Relaxed structures: P63mc AlN(10-10) on Fm-3m CaTe(100)

4 cells of AlN(10-10) on 3 of CaTe(100), with [1-210] along [001]; the film is strained by +2.5% and −4.1% in the plane and +0.5% along its normal. The learned potential PET-MAD placed the film on the substrate, for up to three pairs of terminations. DFT then relaxed up to 6 Å on each side of the interface, with the rest of the substrate held and the rest of the film rigid, and the same atoms of each slab alone.

The strained slab of P63mc AlN(10-10) alone (56 Al and 56 N atoms), relaxed in r2SCAN+rVV10:
112
Lattice="4.497 4.497 0 -8.994 4.497 0 0 0 30.24" pbc="T T F"
N -0.253 0.223 6.619
N 1.995 2.471 6.619
N -3.626 3.595 6.619
N -1.377 5.844 6.619
Al -2.383 2.353 6.814
Al -0.135 4.601 6.814
Al -5.756 5.725 6.814
Al -3.507 7.974 6.814
Al 0.519 1.699 7.394
Al -5.103 2.823 7.394
Al 2.767 3.948 7.394
Al -2.854 5.072 7.394
N -0.808 3.026 7.472
N -6.429 4.15 7.472
N 1.441 5.274 7.472
N -4.181 6.399 7.472
N 0.861 1.357 9.282
N -4.76 2.481 9.282
Al -1.19 3.408 9.314
N 3.11 3.605 9.282
Al -6.811 4.532 9.314
N -2.511 4.729 9.282
Al 1.059 5.657 9.314
Al -4.563 6.781 9.314
Al -0.614 0.584 10.154
N -1.946 1.915 10.162
Al 1.634 2.832 10.154
Al -3.987 3.957 10.154
N 0.303 4.164 10.162
N -5.319 5.288 10.162
Al -1.738 6.205 10.154
N -3.07 7.537 10.162
N -0.263 0.233 11.98
Al -2.308 2.278 11.976
N 1.986 2.481 11.98
N -3.635 3.605 11.98
Al -0.059 4.526 11.976
Al -5.681 5.65 11.976
N -1.387 5.854 11.98
Al -3.432 7.899 11.976
Al 0.503 1.716 12.867
Al -5.118 2.84 12.867
N -0.825 3.044 12.862
Al 2.751 3.964 12.867
N -6.446 4.168 12.862
Al -2.87 5.088 12.867
N 1.423 5.292 12.862
N -4.198 6.416 12.862
N 0.862 1.357 14.679
N -4.76 2.481 14.679
Al -1.183 3.402 14.674
N 3.11 3.605 14.679
Al -6.805 4.526 14.674
N -2.511 4.73 14.679
Al 1.065 5.65 14.674
Al -4.556 6.775 14.674
Al -0.621 0.591 15.566
N -1.949 1.919 15.561
Al 1.627 2.84 15.566
Al -3.994 3.964 15.566
N 0.299 4.168 15.561
N -5.322 5.292 15.561
Al -1.746 6.213 15.566
N -3.074 7.541 15.561
N -0.263 0.233 17.378
Al -2.308 2.278 17.373
N 1.986 2.481 17.378
N -3.635 3.605 17.378
Al -0.059 4.526 17.373
Al -5.681 5.65 17.373
N -1.387 5.854 17.378
Al -3.432 7.899 17.373
Al 0.503 1.716 18.265
Al -5.118 2.84 18.265
N -0.825 3.044 18.259
Al 2.751 3.964 18.265
N -6.446 4.168 18.259
Al -2.87 5.088 18.265
N 1.423 5.292 18.259
N -4.198 6.416 18.259
N 0.865 1.353 20.077
N -4.756 2.477 20.077
Al -1.177 3.394 20.079
N 3.113 3.601 20.077
Al -6.798 4.519 20.079
N -2.508 4.726 20.077
Al 1.072 5.643 20.079
Al -4.55 6.767 20.079
Al -0.629 0.598 20.92
Al 1.619 2.847 20.92
Al -4.002 3.971 20.92
Al -1.753 6.219 20.92
N -1.951 1.92 20.955
N 0.297 4.169 20.955
N -5.324 5.293 20.955
N -3.076 7.541 20.955
N -0.251 0.218 22.771
Al -2.295 2.263 22.84
N 1.998 2.466 22.771
N -3.624 3.59 22.771
Al -0.046 4.512 22.84
Al -5.667 5.636 22.84
N -1.375 5.839 22.771
Al -3.419 7.884 22.84
Al 0.423 1.793 23.421
Al -5.198 2.917 23.421
Al 2.671 4.041 23.421
Al -2.95 5.165 23.421
N -0.82 3.035 23.62
N -6.441 4.159 23.62
N 1.429 5.284 23.62
N -4.192 6.408 23.62
